Relaxed structures from a DFT study of interstitial H near the interface of nitrided SiO2 on 4H-SiC(11-20)

They can include metastable forms and reference structures, such as a clean host or a free molecule. Learned potentials proposed many of the starting structures, and made any amorphous part.

A periodic cell (C136H9N24O120Si214, charge +1), relaxed in HSE06:
503
Lattice="10.6618 10.0772 0 -10.6618 10.0772 0 0.2082 1.0451 27.3764" pbc="T T T"
Si -8.034 10.248 0.611
Si 2.63 10.249 0.611
C -7.943 12.21 0.581
C 2.719 12.209 0.58
Si 0.946 2.883 0.653
Si -0.714 5.389 0.69
Si -4.469 7.818 0.722
Si 6.196 7.818 0.726
C -4.365 9.692 0.716
C 6.299 9.692 0.718
Si -2.654 10.485 0.735
Si 8.01 10.483 0.738
Si 0.946 12.962 0.651
Si -0.715 15.467 0.691
Si 4.587 5.285 0.798
Si 0.935 7.845 0.782
Si -4.404 12.933 0.8
Si 6.259 12.931 0.799
Si 4.586 15.362 0.794
Si 0.934 17.922 0.783
N -4.456 4.604 0.916
N 0.87 4.644 0.872
N -6.036 7.035 0.926
N 4.627 7.036 0.933
N -0.648 7.137 0.917
N -9.66 9.606 0.87
N 1.004 9.605 0.87
N -2.82 12.23 0.931
N 7.842 12.229 0.931
N -4.456 14.683 0.919
N 0.869 14.721 0.869
N -0.651 17.214 0.918
C 0.035 2.129 2.146
C -1.732 4.669 2.133
C -7.047 9.66 2.139
C 3.615 9.66 2.141
C 0.035 12.207 2.145
C -1.732 14.747 2.135
Si 0.072 0.239 2.182
Si -1.756 2.778 2.187
C 3.576 4.643 2.238
Si -3.502 5.285 2.208
Si 1.814 5.273 2.214
C -3.459 7.172 2.162
C 1.875 7.154 2.234
C 7.204 7.173 2.167
Si -7.018 7.753 2.217
Si -1.686 7.801 2.185
Si 3.645 7.754 2.221
C -1.704 9.703 2.164
C 8.959 9.702 2.167
Si -5.292 10.342 2.209
Si 0.069 10.319 2.177
Si 5.373 10.342 2.211
Si -7.086 12.821 2.213
Si 3.577 12.823 2.211
Si -1.757 12.857 2.186
C 3.576 14.719 2.233
Si -3.501 15.363 2.211
Si 1.814 15.352 2.213
C 1.873 17.232 2.23
Si -1.682 17.877 2.192
C -5.323 12.224 2.261
C 5.34 12.223 2.26
Si 0.913 2.75 3.729
Si -0.847 5.283 3.728
Si -4.371 7.8 3.733
Si 0.95 7.798 3.748
Si 6.299 7.8 3.74
C -9.726 9.688 3.749
C -4.38 9.692 3.735
C 0.934 9.689 3.749
C 6.284 9.691 3.739
Si -7.946 10.296 3.717
Si -2.601 10.33 3.734
Si 2.715 10.3 3.713
Si 8.067 10.326 3.739
C -7.974 12.196 3.738
C 2.687 12.196 3.736
Si 0.914 12.834 3.726
Si -0.844 15.362 3.73
C 0.928 4.646 3.759
C -4.382 4.661 3.767
Si 4.491 5.275 3.771
C -6.148 7.175 3.774
C -0.835 7.185 3.756
C 4.514 7.176 3.783
C -2.604 12.231 3.76
C 8.058 12.228 3.76
Si -4.396 12.846 3.77
Si 6.267 12.845 3.769
C -4.382 14.74 3.771
C 0.93 14.724 3.757
Si 4.49 15.352 3.768
C -0.832 17.262 3.759
Si 0.956 17.871 3.759
Si 0.058 0.237 5.287
C 0.044 2.132 5.281
Si -1.728 2.759 5.293
C 3.598 4.647 5.301
C -1.728 4.651 5.276
Si -3.504 5.283 5.292
Si 1.818 5.266 5.287
C -3.497 7.177 5.276
C 1.828 7.179 5.303
C 7.175 7.178 5.282
Si -7.044 7.797 5.294
Si -1.736 7.805 5.271
Si 3.623 7.811 5.292
C -7.051 9.687 5.269
C -1.723 9.692 5.279
C 3.611 9.691 5.271
C 8.943 9.689 5.282
Si -5.273 10.318 5.275
Si 0.047 10.332 5.273
Si 5.396 10.321 5.276
C -5.286 12.214 5.295
C 0.045 12.216 5.28
C 5.377 12.213 5.295
Si -7.067 12.827 5.28
Si -1.729 12.843 5.293
Si 3.596 12.829 5.278
C -1.726 14.731 5.279
C 3.6 14.718 5.296
Si -3.499 15.361 5.295
Si 1.824 15.352 5.288
C 1.841 17.248 5.292
Si -1.71 17.878 5.29
Si 0.935 2.744 6.817
C 0.935 4.641 6.83
C -4.39 4.651 6.828
Si -0.843 5.269 6.816
Si 4.5 5.269 6.832
C -6.159 7.173 6.83
C -0.86 7.17 6.817
C 4.503 7.18 6.847
Si -4.388 7.8 6.812
Si 6.294 7.803 6.814
Si 0.843 7.851 6.752
C -9.716 9.685 6.829
C -4.387 9.688 6.813
C 0.937 9.7 6.829
C 6.278 9.689 6.816
Si -7.941 10.314 6.815
Si -2.615 10.324 6.816
Si 2.724 10.321 6.812
Si 8.058 10.321 6.819
C -7.949 12.21 6.825
C -2.617 12.217 6.83
C 2.713 12.208 6.825
C 8.045 12.215 6.831
Si -4.394 12.837 6.825
Si 0.937 12.839 6.818
Si 6.269 12.841 6.824
C -4.389 14.729 6.832
C 0.94 14.723 6.825
Si -0.832 15.359 6.817
Si 4.494 15.355 6.826
C -0.824 17.252 6.823
Si 0.952 17.873 6.822
H 2.386 7.017 7.337
C 1.873 7.127 8.315
C -3.494 7.174 8.344
C 7.177 7.175 8.347
Si -5.275 10.318 8.348
C 0.049 2.129 8.359
Si -1.727 2.754 8.367
C -1.726 4.646 8.356
C 3.608 4.641 8.368
Si 1.821 5.192 8.381
Si -3.502 5.281 8.358
Si -7.046 7.798 8.363
Si -1.732 7.803 8.353
Si 3.724 7.843 8.419
C -7.051 9.688 8.357
C -1.72 9.689 8.354
C 3.616 9.699 8.365
C 8.946 9.686 8.358
Si 0.046 10.331 8.37
Si 5.403 10.332 8.351
C -5.28 12.212 8.355
C 0.05 12.214 8.357
C 5.38 12.218 8.355
Si -7.055 12.821 8.367
Si -1.728 12.838 8.366
Si 3.604 12.839 8.365
C -1.722 14.725 8.357
C 3.606 14.725 8.36
Si -3.493 15.358 8.361
Si 1.831 15.356 8.357
C 1.842 17.25 8.351
Si -1.707 17.874 8.354
Si 0.06 20.389 8.371
Si 0.93 2.732 9.905
C 0.932 4.626 9.905
C -4.388 4.652 9.893
Si -0.841 5.265 9.894
Si 4.508 5.269 9.901
C -6.148 7.177 9.898
C -0.801 7.167 9.861
C 4.539 7.172 9.927
Si -4.376 7.801 9.878
Si 0.95 7.817 9.893
Si 6.317 7.803 9.891
C -9.712 9.683 9.92
C -4.382 9.688 9.875
C 0.957 9.684 9.902
C 6.285 9.689 9.878
Si -7.936 10.31 9.906
Si -2.608 10.321 9.894
Si 2.731 10.328 9.913
Si 8.064 10.319 9.898
C -7.949 12.207 9.911
C -2.618 12.212 9.904
C 2.713 12.214 9.91
C 8.044 12.212 9.906
Si -4.393 12.837 9.888
Si 0.934 12.835 9.898
Si 6.268 12.842 9.889
C -4.384 14.727 9.895
C 0.941 14.72 9.891
Si -0.834 15.352 9.896
Si 4.5 15.358 9.892
C -0.816 17.247 9.884
Si 0.961 17.87 9.886
C 0.041 2.122 11.436
C -1.736 4.64 11.435
C 3.623 4.654 11.428
Si -3.509 5.284 11.429
Si 1.839 5.257 11.424
C -3.471 7.181 11.396
C 1.865 7.17 11.373
C 7.193 7.179 11.412
Si -7.025 7.797 11.443
Si -1.688 7.799 11.41
C -7.045 9.694 11.448
C -1.714 9.689 11.426
C 3.619 9.696 11.448
C 8.946 9.689 11.435
Si -5.26 10.322 11.407
Si 5.408 10.326 11.411
C -5.278 12.223 11.414
C 0.046 12.202 11.427
C 5.384 12.225 11.414
C -1.733 14.715 11.438
C 3.622 14.734 11.425
Si 1.837 15.345 11.421
Si -3.503 15.36 11.434
C 1.857 17.25 11.404
Si -1.684 17.875 11.421
Si -1.741 2.743 11.457
Si 3.646 7.802 11.457
Si 0.059 10.309 11.47
Si -7.067 12.835 11.454
Si -1.739 12.822 11.455
Si 3.596 12.844 11.453
Si 0.061 20.38 11.475
Si -0.814 5.281 12.945
C -0.761 7.168 12.929
Si 1.002 7.79 12.945
C -4.359 9.691 12.939
C 6.302 9.692 12.944
Si -0.812 15.359 12.948
C -0.761 17.245 12.944
Si 0.893 2.715 13.001
C 0.934 4.622 12.96
Si 4.488 5.287 12.99
C -6.096 7.171 13.001
C 4.565 7.171 13.009
Si -4.331 7.796 12.957
Si 6.332 7.797 12.967
Si -7.95 10.334 12.995
Si -2.584 10.298 12.998
Si 2.712 10.34 12.996
Si 8.079 10.298 13.004
C -7.993 12.22 13.029
C -2.638 12.202 13.026
C 2.669 12.221 13.027
C 8.022 12.203 13.03
Si -4.408 12.845 12.968
Si 0.894 12.796 12.997
Si 6.254 12.848 12.969
C -4.391 14.736 13.005
C 0.934 14.699 12.961
C 6.271 14.738 13.004
Si 4.485 15.366 12.985
Si 1.006 17.864 12.96
C 0.959 9.675 13.06
C 0.957 19.753 13.071
N -3.322 7.136 14.245
N 2.026 7.101 14.191
N -5.437 12.216 14.237
N 5.224 12.217 14.238
N 2.027 17.179 14.215
N -0.086 2.002 14.307
N 3.493 4.623 14.292
N -1.641 9.575 14.324
N 9.019 9.576 14.333
N -0.085 12.076 14.301
N 3.494 14.701 14.291
N -3.326 17.213 14.256
Si -3.412 5.382 14.45
Si 1.887 5.37 14.387
Si -1.715 7.816 14.409
Si -5.308 10.455 14.359
Si 5.353 10.458 14.362
Si 1.887 15.448 14.392
Si -1.715 17.892 14.419
Si -1.664 2.768 14.523
C -1.656 4.671 14.529
Si -7.064 7.821 14.465
Si 3.592 7.824 14.467
C -7.004 9.686 14.466
C 3.654 9.688 14.466
Si -1.663 12.842 14.521
Si -7.014 12.949 14.459
Si 3.647 12.953 14.459
C -1.657 14.745 14.532
Si -3.412 15.457 14.454
Si -0.058 10.329 14.555
Si -0.058 20.406 14.56
H -7.511 10.039 15.373
H 3.148 10.043 15.373
O -4.313 10.118 15.573
O 6.345 10.117 15.576
O 0.925 5.168 15.702
O -1.005 7.116 15.714
O 0.923 15.237 15.705
O -1.01 17.188 15.725
O -4.194 4.947 15.791
H -2.239 12.345 15.787
H 8.42 12.354 15.79
O -4.199 15.018 15.792
Si -0.673 5.509 15.898
O -6.483 7.323 15.893
O 4.154 7.323 15.9
Si -0.674 15.582 15.903
O -7.509 12.603 15.985
O 3.153 12.605 15.984
O 0.444 9.908 16.072
O 0.442 19.988 16.078
O 4.156 4.681 17.104
O 4.16 14.759 17.103
Si -4.28 10.019 17.157
Si 6.379 10.015 17.16
Si -4.927 15.131 17.212
Si 5.738 15.132 17.212
O -1.109 5.081 17.392
Si -6.034 7.597 17.419
Si 4.621 7.596 17.422
Si -7.325 13.402 17.404
Si 3.34 13.403 17.403
O -1.11 15.149 17.396
O -5.541 9.122 17.603
O 5.114 9.121 17.602
O -2.909 9.337 17.598
O 7.748 9.33 17.601
O 5.827 6.569 17.744
Si 0.532 9.976 17.71
Si 0.529 20.054 17.715
O -4.831 6.568 17.752
O -4.263 11.494 17.758
O 6.401 11.49 17.761
O 0.409 1.446 18.126
O 1.904 3.576 18.071
O 0.417 11.523 18.118
O 1.908 13.655 18.075
O -4.256 14.081 18.228
O 6.41 14.078 18.223
O -8.721 9.42 18.271
O 1.942 9.415 18.265
O 3.417 17.41 18.449
O 3.419 7.33 18.461
O -6.44 12.591 18.497
O 4.225 12.591 18.495
O -0.598 9.167 18.552
O -0.601 19.241 18.554
Si 5.831 12.65 18.7
Si -4.833 12.65 18.701
Si 0.944 2.672 19.009
Si -0.789 5.033 18.975
Si -2.145 9.293 19.012
Si 8.515 9.289 19.014
Si 0.948 12.746 19.008
Si -0.788 15.104 18.978
O 0.436 6.04 19.321
Si -7.923 8.496 19.34
Si 2.737 8.498 19.343
O 0.437 16.111 19.322
O -0.351 3.543 19.412
O -0.348 13.614 19.415
O -2.767 8.033 19.801
O -2.768 18.105 19.803
O -2.047 5.503 19.886
O -2.405 10.598 19.944
O 8.255 10.594 19.945
O -2.045 15.575 19.89
O -6.721 9.293 20.061
O 3.936 9.3 20.063
O -4.354 12.419 20.206
O 6.309 12.42 20.206
O -8.868 12.267 20.29
O 1.797 12.257 20.288
O 1.783 7.898 20.504
O 1.787 17.969 20.501
Si 0.657 6.779 20.748
Si 0.66 16.852 20.747
Si -2.231 6.865 20.764
Si -2.228 16.939 20.766
Si -3.464 11.296 20.958
Si 7.198 11.296 20.958
O -0.764 7.393 21.233
O -0.761 17.467 21.232
O -4.53 10.167 21.445
O 6.131 10.167 21.445
Si -6.109 9.783 21.467
Si 4.553 9.784 21.469
O -6.934 11.116 21.814
O 3.729 11.117 21.824
Si -8.319 11.922 21.753
Si 2.343 11.919 21.754
O 1.028 5.706 21.906
O 1.03 15.782 21.909
O -3.2 6.622 22.023
O -3.197 16.698 22.026
O -2.62 12.055 22.115
O 8.042 12.055 22.115
O -6.354 8.603 22.542
O 4.309 8.601 22.541
O -9.489 11.062 22.482
O 1.174 11.058 22.482
O -7.997 13.241 22.639
O 2.659 13.242 22.637
O -0.989 4.122 22.663
O -0.989 14.199 22.663
O -3.666 14.305 22.949
O 6.996 14.306 22.949
Si -2.347 3.284 23.042
Si -2.347 13.361 23.041
Si 0.177 5.156 23.173
Si 0.178 15.233 23.174
Si -3.823 5.807 23.29
Si -3.823 15.883 23.291
O -5.356 6.324 23.554
O 5.306 6.323 23.554
Si -5.725 7.897 23.843
Si 4.938 7.896 23.843
O -0.473 6.367 23.992
O -0.474 16.443 23.994
O -4.272 8.54 24.072
O 6.389 8.54 24.074
Si -9.643 10.854 24.076
Si 1.019 10.852 24.076
Si 2.321 3.394 24.2
O 1.205 4.541 24.245
Si 2.32 13.47 24.2
O 1.204 14.616 24.248
O -8.766 9.596 24.538
O 1.894 9.594 24.541
O -0.529 10.734 24.451
O 10.133 10.735 24.451
O -2.096 12.862 24.567
O 8.565 12.861 24.568
O -2.968 5.997 24.663
O -2.969 16.072 24.665
O -9.01 12.142 24.825
O 1.653 12.139 24.825
O -3.103 10.523 25.035
O 7.559 10.522 25.037
Si -1.564 6.664 25.122
O -6.663 8.237 25.133
O 4 8.236 25.133
O -1.778 8.262 25.065
O -7.066 13.83 25.109
O 3.597 13.826 25.107
Si -1.565 16.741 25.124
O -1.779 18.338 25.067
Si -3.232 8.935 25.21
Si 7.429 8.935 25.213
Si -1.775 11.417 25.2
Si 8.887 11.417 25.201
Si -7.82 9.18 25.775
Si 2.843 9.179 25.775
O -1.128 6.133 26.591
O -3.756 8.405 26.638
O 6.903 8.405 26.64
O -7.279 10.493 26.629
O 3.385 10.492 26.63
Si -6.622 14.075 26.636
Si 4.041 14.073 26.634
O -1.13 16.208 26.592
H 0.413 3.622 26.795
O 1.891 8.375 26.81
O -1.503 11.414 26.788
O 9.158 11.414 26.789
H 0.414 13.697 26.793
O 1.886 18.454 26.806
O 4.109 5.622 26.871
O -5.073 13.555 26.852
O 5.589 13.552 26.851
O 4.111 15.697 26.866
H -4.694 11.082 27.2
H 5.969 11.081 27.203

A periodic cell (C136H9N24O120Si214, net moment 1 μB), relaxed in HSE06:
503
Lattice="10.6618 10.0772 0 -10.6618 10.0772 0 0.2082 1.0451 27.3764" pbc="T T T"
Si -8.03 10.246 0.616
Si 2.632 10.246 0.615
C -7.94 12.207 0.581
C 2.722 12.207 0.581
Si 0.948 2.881 0.657
Si -0.711 5.386 0.695
Si -4.464 7.815 0.728
Si 6.199 7.815 0.729
C -4.361 9.689 0.718
C 6.301 9.689 0.719
Si -2.651 10.481 0.741
Si 8.012 10.481 0.742
Si 0.949 12.959 0.656
Si -0.71 15.464 0.694
Si 4.589 5.282 0.797
Si 0.937 7.842 0.785
Si -4.401 12.929 0.803
Si 6.261 12.929 0.803
Si 4.59 15.36 0.799
Si 0.938 17.919 0.787
N -4.452 4.602 0.917
N 0.873 4.642 0.87
N -6.033 7.033 0.926
N 4.629 7.033 0.926
N -0.647 7.134 0.917
N -9.656 9.603 0.87
N 1.005 9.604 0.87
N -2.817 12.227 0.931
N 7.845 12.227 0.931
N -4.452 14.679 0.917
N 0.874 14.72 0.869
N -0.646 17.212 0.917
C 0.038 2.126 2.146
C -1.729 4.667 2.135
C -7.043 9.655 2.139
C 3.618 9.657 2.14
C 0.038 12.205 2.145
C -1.728 14.744 2.134
Si 0.075 0.237 2.185
Si -1.753 2.776 2.19
C 3.579 4.639 2.231
Si -3.498 5.282 2.212
Si 1.816 5.271 2.218
C -3.455 7.169 2.164
C 1.877 7.152 2.23
C 7.208 7.169 2.165
Si -7.013 7.749 2.221
Si 3.648 7.75 2.22
Si -1.681 7.797 2.192
C -1.7 9.699 2.166
C 8.962 9.699 2.167
Si -5.288 10.339 2.214
Si 0.073 10.316 2.183
Si 5.375 10.339 2.214
Si -7.083 12.819 2.216
Si 3.579 12.82 2.216
Si -1.754 12.853 2.19
C 3.58 14.717 2.235
Si 1.817 15.349 2.216
Si -3.497 15.359 2.211
C 1.878 17.228 2.232
Si -1.679 17.874 2.193
C -5.319 12.221 2.261
C 5.342 12.221 2.261
Si 0.916 2.75 3.732
Si -0.84 5.281 3.733
Si -4.362 7.796 3.74
Si 6.301 7.797 3.74
C -9.724 9.683 3.75
C -4.375 9.688 3.737
C 0.937 9.689 3.749
C 6.287 9.689 3.738
Si -7.944 10.291 3.718
Si -2.594 10.324 3.741
Si 2.717 10.297 3.717
Si 8.068 10.324 3.742
C -7.973 12.188 3.735
C 2.689 12.194 3.736
Si 0.915 12.829 3.731
Si -0.841 15.359 3.733
C 0.933 4.643 3.759
C -4.379 4.659 3.769
Si 4.497 5.27 3.767
C -6.142 7.173 3.776
C -0.831 7.183 3.758
C 4.521 7.173 3.775
Si 0.953 7.796 3.754
C -2.6 12.226 3.76
C 8.061 12.226 3.761
Si -4.392 12.842 3.773
Si 6.27 12.843 3.773
C -4.376 14.736 3.768
C 0.933 14.721 3.757
Si 4.493 15.35 3.771
C -0.829 17.259 3.758
Si 0.958 17.868 3.762
Si 0.059 0.236 5.288
C 0.046 2.127 5.28
Si -1.724 2.76 5.295
C -1.726 4.65 5.276
C 3.612 4.62 5.28
Si -3.499 5.282 5.295
Si 1.833 5.267 5.301
C -3.485 7.176 5.28
C 1.84 7.18 5.288
C 7.179 7.176 5.28
Si -7.041 7.794 5.296
Si -1.713 7.799 5.29
Si 3.625 7.806 5.29
C -7.048 9.683 5.269
C -1.718 9.688 5.282
C 3.614 9.691 5.268
C 8.944 9.687 5.282
Si -5.268 10.312 5.278
Si 0.057 10.319 5.288
Si 5.395 10.318 5.277
C -5.281 12.205 5.295
C 0.047 12.211 5.281
C 5.379 12.212 5.295
Si -7.062 12.816 5.277
Si -1.725 12.838 5.295
Si 3.598 12.827 5.28
C -1.724 14.727 5.278
C 3.603 14.716 5.296
Si 1.826 15.349 5.29
Si -3.499 15.359 5.297
C 1.843 17.245 5.293
Si -1.71 17.876 5.291
Si 0.935 2.746 6.819
C -4.389 4.649 6.829
C 0.922 4.627 6.825
Si -0.837 5.277 6.818
Si 4.484 5.271 6.828
H 2.723 6.078 6.825
C -6.156 7.171 6.831
C -0.826 7.173 6.823
C 4.512 7.183 6.831
Si -4.381 7.797 6.815
Si 0.943 7.807 6.823
Si 6.29 7.802 6.815
C -9.715 9.683 6.829
C -4.384 9.684 6.815
C 0.945 9.691 6.829
C 6.279 9.69 6.815
Si -7.941 10.313 6.816
Si -2.609 10.319 6.82
Si 2.721 10.319 6.816
Si 8.056 10.321 6.82
C -7.948 12.205 6.823
C -2.616 12.213 6.831
C 2.714 12.21 6.823
C 8.047 12.214 6.831
Si -4.393 12.837 6.826
Si 0.938 12.834 6.819
Si 6.27 12.838 6.826
C -4.39 14.726 6.829
C 0.941 14.722 6.826
Si -0.832 15.356 6.818
Si 4.496 15.353 6.828
C -0.824 17.25 6.823
Si 0.952 17.872 6.823
Si 1.837 5.272 8.347
C -3.489 7.173 8.345
C 7.175 7.174 8.345
Si -5.274 10.317 8.348
Si 5.389 10.323 8.348
C 0.049 2.127 8.359
Si -1.725 2.757 8.367
C -1.726 4.646 8.357
C 3.616 4.628 8.377
Si -3.498 5.281 8.359
C 1.839 7.182 8.356
Si -7.046 7.796 8.363
Si -1.715 7.796 8.354
Si 3.62 7.809 8.37
C -7.051 9.686 8.357
C -1.717 9.686 8.357
C 3.611 9.694 8.358
C 8.945 9.685 8.357
Si 0.056 10.319 8.371
C -5.281 12.208 8.354
C 0.05 12.21 8.357
C 5.379 12.215 8.354
Si -7.057 12.825 8.367
Si -1.726 12.835 8.366
Si 3.603 12.836 8.364
C -1.723 14.723 8.356
C 3.606 14.724 8.361
Si -3.498 15.357 8.357
Si 1.83 15.354 8.357
C 1.842 17.248 8.351
Si -1.712 17.873 8.354
Si 0.058 20.39 8.371
Si 0.932 2.752 9.897
C 0.939 4.641 9.889
C -4.389 4.651 9.893
Si -0.836 5.273 9.893
Si 4.503 5.277 9.896
C -6.148 7.176 9.899
C -0.82 7.169 9.882
C 4.515 7.176 9.901
Si -4.373 7.799 9.878
Si 0.953 7.798 9.892
Si 6.29 7.8 9.878
C -9.714 9.681 9.918
C -4.382 9.687 9.876
C 0.947 9.687 9.919
C 6.28 9.688 9.875
Si -7.939 10.312 9.904
Si -2.606 10.318 9.894
Si 2.723 10.318 9.905
Si 8.057 10.318 9.893
C -7.952 12.206 9.91
C -2.62 12.211 9.905
C 2.711 12.212 9.909
C 8.042 12.211 9.904
Si -4.396 12.839 9.885
Si 0.932 12.831 9.898
Si 6.266 12.84 9.885
C -4.386 14.727 9.894
C 0.938 14.719 9.891
Si -0.837 15.351 9.893
Si 4.499 15.357 9.891
C -0.819 17.245 9.882
Si 0.958 17.869 9.884
C 0.041 2.126 11.43
C -1.738 4.639 11.436
C 3.619 4.655 11.428
Si -3.51 5.285 11.428
Si 1.834 5.266 11.417
C -3.48 7.181 11.404
C 1.854 7.173 11.404
C 7.183 7.181 11.404
Si -7.028 7.797 11.44
Si -1.695 7.798 11.414
Si 3.634 7.798 11.441
C -7.048 9.694 11.446
C -1.72 9.69 11.432
C 3.614 9.695 11.446
C 8.943 9.69 11.432
Si -5.262 10.322 11.405
Si 5.4 10.323 11.405
C -5.281 12.224 11.413
C 0.041 12.205 11.431
C 5.381 12.224 11.413
Si -7.07 12.84 11.448
Si 3.592 12.841 11.448
C -1.737 14.716 11.436
C 3.619 14.733 11.425
Si 1.835 15.343 11.419
Si -3.508 15.362 11.429
C 1.855 17.25 11.403
Si -1.693 17.875 11.414
Si -1.742 2.745 11.453
Si 0.056 10.309 11.47
Si -1.742 12.822 11.453
Si 0.057 20.384 11.468
Si -0.816 5.282 12.943
C -0.767 7.169 12.939
C -4.364 9.692 12.941
C 6.298 9.692 12.941
Si -0.816 15.36 12.943
C -0.767 17.246 12.939
Si 0.889 2.718 12.995
C 0.931 4.623 12.96
Si 4.481 5.288 12.984
C -6.103 7.171 13.003
C 4.559 7.171 13.004
Si -4.338 7.796 12.959
Si 1 7.788 12.957
Si 6.324 7.796 12.959
Si -7.954 10.336 12.99
Si -2.588 10.298 12.998
Si 2.708 10.337 12.991
Si 8.075 10.298 12.997
C -7.997 12.22 13.027
C -2.643 12.203 13.027
C 2.665 12.221 13.026
C 8.019 12.203 13.027
Si -4.412 12.847 12.965
Si 0.889 12.796 12.996
Si 6.25 12.847 12.965
C -4.395 14.737 13.004
C 0.931 14.7 12.961
C 6.267 14.737 13.003
Si 4.482 15.366 12.983
Si 1.001 17.865 12.955
C 0.953 9.677 13.068
C 0.953 19.753 13.067
N 2.019 7.104 14.216
N -5.441 12.218 14.237
N 5.221 12.217 14.236
N 2.02 17.181 14.215
N -0.089 2.002 14.304
N 3.49 4.625 14.294
N -3.331 7.137 14.251
N -1.647 9.577 14.331
N 9.015 9.577 14.33
N -0.089 12.079 14.305
N 3.49 14.702 14.292
N -3.33 17.214 14.251
Si -3.417 5.382 14.447
Si 1.883 5.371 14.388
Si -1.721 7.815 14.412
Si -5.314 10.457 14.356
Si 5.348 10.457 14.356
Si 1.883 15.449 14.388
Si -3.416 15.459 14.447
Si -1.72 17.893 14.412
Si -1.668 2.767 14.517
C -1.661 4.669 14.529
Si -7.071 7.822 14.462
Si 3.59 7.822 14.462
C -7.01 9.687 14.464
C 3.652 9.687 14.464
Si -1.668 12.844 14.518
Si -7.019 12.951 14.453
Si 3.643 12.952 14.453
C -1.661 14.747 14.529
Si -0.063 10.33 14.553
Si -0.062 20.407 14.552
H -7.519 10.042 15.369
H 3.144 10.043 15.369
O -4.322 10.121 15.575
O 6.339 10.12 15.575
O 0.918 5.162 15.704
O -1.016 7.113 15.722
O 0.919 15.239 15.704
O -1.016 17.19 15.722
O -4.198 4.945 15.791
H -2.244 12.351 15.787
H 8.418 12.351 15.786
O -4.197 15.022 15.792
Si -0.679 5.507 15.895
O -6.494 7.327 15.895
O 4.168 7.327 15.896
Si -0.679 15.584 15.896
O -7.511 12.605 15.983
O 3.15 12.605 15.982
O 0.438 9.913 16.076
O 0.438 19.99 16.076
O 4.156 4.683 17.106
O 4.156 14.761 17.105
Si -4.284 10.018 17.156
Si 6.378 10.018 17.156
Si -4.927 15.133 17.209
Si 5.735 15.133 17.208
O -1.112 5.076 17.393
Si -6.038 7.598 17.417
Si 4.624 7.598 17.417
Si -7.325 13.403 17.399
Si 3.337 13.403 17.398
O -1.112 15.154 17.393
O -5.543 9.122 17.608
O 5.118 9.122 17.609
O -2.914 9.335 17.598
O 7.748 9.335 17.598
O -4.835 6.569 17.75
Si 0.527 9.978 17.71
Si 0.528 20.055 17.709
O 5.827 6.569 17.75
O -4.261 11.491 17.765
O 6.401 11.491 17.764
O 0.411 1.446 18.128
O 1.907 3.578 18.074
O 0.411 11.523 18.128
O 1.907 13.655 18.074
O -4.256 14.081 18.225
O 6.405 14.081 18.225
O -8.724 9.419 18.269
O 1.938 9.419 18.269
O 3.418 7.334 18.455
O -6.44 12.591 18.493
O 4.222 12.59 18.493
O 3.417 17.411 18.454
O -0.601 9.167 18.555
O -0.601 19.245 18.555
Si -4.834 12.652 18.698
Si 5.828 12.652 18.698
Si 0.947 2.672 19.01
Si -0.789 5.032 18.973
Si -2.148 9.293 19.011
Si 8.514 9.293 19.011
Si 0.947 12.749 19.01
Si -0.789 15.109 18.973
O 0.436 6.039 19.32
Si -7.925 8.498 19.339
Si 2.736 8.498 19.339
O 0.436 16.116 19.32
O -0.348 3.543 19.416
O -0.348 13.62 19.416
O -2.768 8.033 19.803
O -2.768 18.11 19.803
O -2.045 5.503 19.888
O -2.408 10.598 19.944
O 8.254 10.598 19.943
O -2.044 15.58 19.888
O -6.727 9.299 20.062
O 3.934 9.3 20.063
O -4.357 12.423 20.206
O 6.305 12.422 20.206
O -8.867 12.266 20.292
O 1.796 12.266 20.292
O 1.785 7.895 20.503
O 1.786 17.973 20.502
Si 0.658 6.778 20.746
Si 0.658 16.855 20.746
Si -2.229 6.865 20.764
Si -2.229 16.943 20.764
Si -3.466 11.299 20.956
Si 7.195 11.299 20.955
O -0.762 7.393 21.232
O -0.762 17.471 21.232
O -4.532 10.17 21.444
O 6.13 10.17 21.444
Si -6.11 9.785 21.468
Si 4.551 9.785 21.468
O -6.934 11.117 21.822
O 3.728 11.117 21.822
Si -8.319 11.922 21.756
Si 2.343 11.923 21.756
O 1.028 5.706 21.906
O 1.028 15.783 21.905
O -3.197 6.622 22.024
O -3.197 16.699 22.024
O -2.622 12.058 22.113
O 8.04 12.058 22.113
O -6.351 8.601 22.539
O 4.311 8.601 22.54
O -9.489 11.062 22.483
O 1.173 11.063 22.483
O -7.998 13.242 22.64
O 2.664 13.243 22.641
O -0.987 4.121 22.664
O -0.987 14.198 22.664
O -3.664 14.308 22.948
O 6.998 14.307 22.948
Si -2.346 3.284 23.042
Si -2.346 13.361 23.042
Si 0.178 5.156 23.174
Si 0.179 15.234 23.174
Si -3.821 5.809 23.291
Si -3.821 15.886 23.291
O -5.355 6.324 23.553
O 5.308 6.324 23.553
Si -5.723 7.897 23.844
Si 4.939 7.897 23.844
O -0.474 6.367 23.992
O -0.474 16.444 23.991
O -4.271 8.54 24.073
O 6.391 8.54 24.073
Si -9.643 10.854 24.078
Si 1.019 10.855 24.078
Si 2.323 3.395 24.204
O 1.208 4.543 24.245
Si 2.323 13.473 24.204
O 1.208 14.621 24.245
O -0.529 10.736 24.45
O 10.132 10.736 24.45
O -8.764 9.597 24.539
O 1.898 9.598 24.538
O -2.096 12.861 24.567
O 8.566 12.861 24.567
O -2.966 5.997 24.664
O -2.966 16.074 24.664
O -9.012 12.143 24.825
O 1.65 12.144 24.825
O -3.102 10.522 25.031
O 7.56 10.522 25.031
Si -1.562 6.665 25.126
O -6.664 8.237 25.13
O 3.998 8.237 25.13
O -1.777 8.262 25.063
O -7.063 13.826 25.109
O 3.599 13.827 25.11
Si -1.561 16.742 25.126
O -1.777 18.339 25.063
Si -3.232 8.935 25.213
Si 7.43 8.935 25.213
Si -1.775 11.416 25.203
Si 8.887 11.416 25.203
Si -7.819 9.181 25.778
Si 2.843 9.181 25.777
O -1.125 6.132 26.591
O -3.756 8.405 26.638
O 6.907 8.405 26.639
O -7.276 10.493 26.628
O 3.385 10.494 26.628
Si -6.619 14.071 26.639
Si 4.043 14.071 26.64
O -1.125 16.21 26.591
H 0.418 3.619 26.796
O 1.886 8.376 26.805
O -1.504 11.411 26.789
O 9.158 11.411 26.789
H 0.419 13.696 26.795
O 1.887 18.453 26.806
O 4.116 5.619 26.865
O -5.07 13.551 26.852
O 5.592 13.551 26.852
O 4.114 15.696 26.867
H -4.691 11.079 27.204
H 5.971 11.079 27.204
